Relaxed crystal structures

Ti2SnS6 (P-31m), relaxed in rev-vdW-DF2:
{"group": "P-31m", "cell": {"a": 6.087, "c": 5.735}, "sites": [["Sn", "1a", 0, 0, 0], ["Ti", "2c", "1/3", "2/3", 0], ["S", "6k", 0.3504, 0, 0.2507]]}

ZrTi2S6 (P-31m), relaxed in rev-vdW-DF2:
{"group": "P-31m", "cell": {"a": 6.04, "c": 5.72}, "sites": [["Zr", "1a", 0, 0, 0], ["Ti", "2c", "1/3", "2/3", 0], ["S", "6k", 0.3475, 0, 0.2504]]}

MgTiS2Cl2 (P-3m1), relaxed in rev-vdW-DF2:
{"group": "P-3m1", "cell": {"a": 3.492, "c": 11.743}, "sites": [["Ti", "1a", 0, 0, 0], ["Mg", "1b", 0, 0, 0.5], ["S", "2d", "1/3", "2/3", 0.1176], ["Cl", "2d", "1/3", "2/3", 0.6217]]}

LiTi2S3Cl3 (P-31m), relaxed in rev-vdW-DF2:
{"group": "P-31m", "cell": {"a": 5.972, "c": 11.545}, "sites": [["Ti", "1a", 0, 0, 0], ["Ti", "2c", "1/3", "2/3", 0], ["Ti", "1b", 0, 0, 0.5], ["Li", "2d", "1/3", "2/3", 0.5], ["S", "6k", 0.3334, 0, 0.1211], ["Cl", "6k", 0.3174, 0, 0.6202]]}

LiTiSCl3 (P-31m), relaxed in rev-vdW-DF2:
{"group": "P-31m", "cell": {"a": 6.046, "c": 23.135}, "sites": [["Ti", "1a", 0, 0, 0], ["Ti", "2c", "1/3", "2/3", 0], ["Ti", "2e", 0, 0, 0.2485], ["Ti", "1b", 0, 0, 0.5], ["Li", "4h", "1/3", "2/3", 0.2491], ["Li", "2d", "1/3", "2/3", 0.5], ["S", "6k", 0.3334, 0, 0.0596], ["Cl", "6k", 0.3155, 0, 0.3081], ["Cl", "6k", 0.3155, 0, 0.5595], ["Cl", "6k", 0.3154, 0, 0.811]]}

TiNF (P3m1), relaxed in rev-vdW-DF2:
{"group": "P3m1", "cell": {"a": 3.046, "c": 4.753}, "sites": [["Ti", "1a", 0, 0, 0], ["N", "1b", "1/3", "2/3", 0.1559], ["F", "1c", "2/3", "1/3", 0.7305]]}

HfTi2S6 (P-31m), relaxed in rev-vdW-DF2:
{"group": "P-31m", "cell": {"a": 6.017, "c": 5.73}, "sites": [["Hf", "1a", 0, 0, 0], ["Ti", "2c", "1/3", "2/3", 0], ["S", "6k", 0.3448, 0, 0.2498]]}

LiTiSCl3 (P2/m), relaxed in rev-vdW-DF2:
{"group": "P2/m", "cell": {"a": 6.203, "b": 7.013, "c": 5.689, "beta": 89.19}, "sites": [["Ti", "2i", 0, 0.2268, 0], ["Li", "1d", 0.5, 0, 0], ["Li", "1e", 0.5, 0.5, 0], ["S", "2m", 0.1417, 0, 0.2452], ["Cl", "2n", 0.1521, 0.5, 0.2384], ["Cl", "4o", 0.6821, 0.2532, 0.2358]]}

LiTiSCl3 (P-3), relaxed in rev-vdW-DF2:
{"group": "P-3", "cell": {"a": 6.049, "c": 23.053}, "sites": [["Ti", "1a", 0, 0, 0], ["Ti", "2d", "1/3", "2/3", -0.0001], ["Ti", "2d", "1/3", "2/3", 0.2488], ["Ti", "1b", 0, 0, 0.5], ["Li", "2c", 0, 0, 0.2499], ["Li", "2d", "1/3", "2/3", 0.7507], ["Li", "2d", "1/3", "2/3", 0.4995], ["S", "6g", 0.3334, 0.0001, 0.0598], ["Cl", "6g", 0.6479, 0.6656, 0.3087], ["Cl", "6g", 0.0181, 0.6672, 0.1893], ["Cl", "6g", 0.3143, -0.0017, 0.5597]]}
